Relaxed structures: Fm-3m NaCl(100) on Fm-3m MnSe(100)

2 cells of NaCl(100) on 1 of MnSe(100), with [011] along [011]; the film is strained by −2.7% and −2.8% in the plane and +1.3% along its normal. The learned potential PET-MAD placed the film on the substrate, for up to three pairs of terminations. DFT then relaxed up to 6 Å on each side of the interface, with the rest of the substrate held and the rest of the film rigid, and the same atoms of each slab alone.

The interface (14 Cl, 18 Mn, 14 Na and 18 Se atoms), relaxed in r2SCAN+rVV10:
64
Lattice="3.8196 0 0 0 7.63 0 0 0 56" pbc="T T F"
Se 1.908 1.881 7.23
Se 1.908 5.695 7.23
Mn 3.817 3.79 7.453
Mn 3.817 7.606 7.453
Mn 1.91 1.881 9.981
Mn 1.91 5.696 9.982
Se 0 3.786 10.09
Se 0 7.6 10.091
Se 1.91 1.88 12.797
Mn 0 3.788 12.797
Se 1.91 5.695 12.797
Mn 0 7.603 12.797
Mn 1.91 1.885 15.496
Se 0 3.792 15.496
Mn 1.91 5.7 15.496
Se 0 7.607 15.496
Se 1.91 1.889 18.195
Mn 0 3.797 18.195
Se 1.91 5.704 18.195
Mn 0 7.612 18.195
Mn 1.91 1.894 20.894
Se 0 3.801 20.894
Mn 1.91 5.709 20.894
Se 0 7.616 20.894
Se 1.91 1.898 23.594
Mn 0 3.806 23.594
Se 1.91 5.713 23.594
Mn 0 7.621 23.594
Mn 1.915 1.889 26.331
Se 0.005 3.801 26.298
Mn 1.916 5.705 26.331
Se 0.005 7.615 26.298
Mn 0.007 0.012 28.968
Se 1.917 1.908 29.021
Mn 0.007 3.827 28.968
Se 1.917 5.723 29.021
Cl 0.012 3.809 31.839
Cl 0.012 7.624 31.838
Na 1.922 1.902 31.893
Na 1.922 5.717 31.893
Cl 1.928 1.899 34.679
Na 0.018 3.806 34.668
Cl 1.928 5.714 34.68
Na 0.017 7.621 34.668
Na 1.934 1.898 37.488
Cl 0.025 3.805 37.488
Na 1.934 5.713 37.488
Cl 0.025 7.62 37.488
Cl 1.934 1.898 40.299
Na 0.025 3.805 40.299
Cl 1.934 5.713 40.299
Na 0.025 7.62 40.299
Na 1.934 1.898 43.11
Cl 0.025 3.805 43.11
Na 1.934 5.713 43.11
Cl 0.025 7.62 43.11
Cl 1.94 1.899 45.907
Na 0.034 3.81 45.939
Cl 1.94 5.714 45.907
Na 0.034 7.625 45.939
Na 1.938 1.897 48.673
Na 1.938 5.713 48.673
Cl 0.028 3.804 48.79
Cl 0.028 7.619 48.79

The strained slab of Fm-3m NaCl(100) alone (14 Cl and 14 Na atoms), relaxed in r2SCAN+rVV10:
28
Lattice="3.8196 0 0 0 7.63 0 0 0 30.24" pbc="T T F"
Cl 0.037 3.801 6.634
Cl 0.034 7.614 6.637
Na 1.948 1.893 6.754
Na 1.944 5.705 6.757
Cl 1.946 1.895 9.511
Na 0.035 3.805 9.472
Cl 1.945 5.712 9.509
Na 0.031 7.618 9.464
Na 1.946 1.895 12.304
Cl 0.037 3.803 12.304
Na 1.946 5.71 12.304
Cl 0.037 7.618 12.304
Cl 1.946 1.895 15.115
Na 0.037 3.803 15.115
Cl 1.946 5.71 15.115
Na 0.037 7.618 15.115
Na 1.946 1.895 17.927
Cl 0.037 3.803 17.927
Na 1.946 5.71 17.927
Cl 0.037 7.618 17.927
Cl 1.952 1.896 20.723
Cl 1.952 5.711 20.723
Na 0.046 3.807 20.755
Na 0.046 7.622 20.755
Na 1.95 1.895 23.489
Na 1.95 5.71 23.489
Cl 0.04 3.802 23.606
Cl 0.04 7.617 23.606
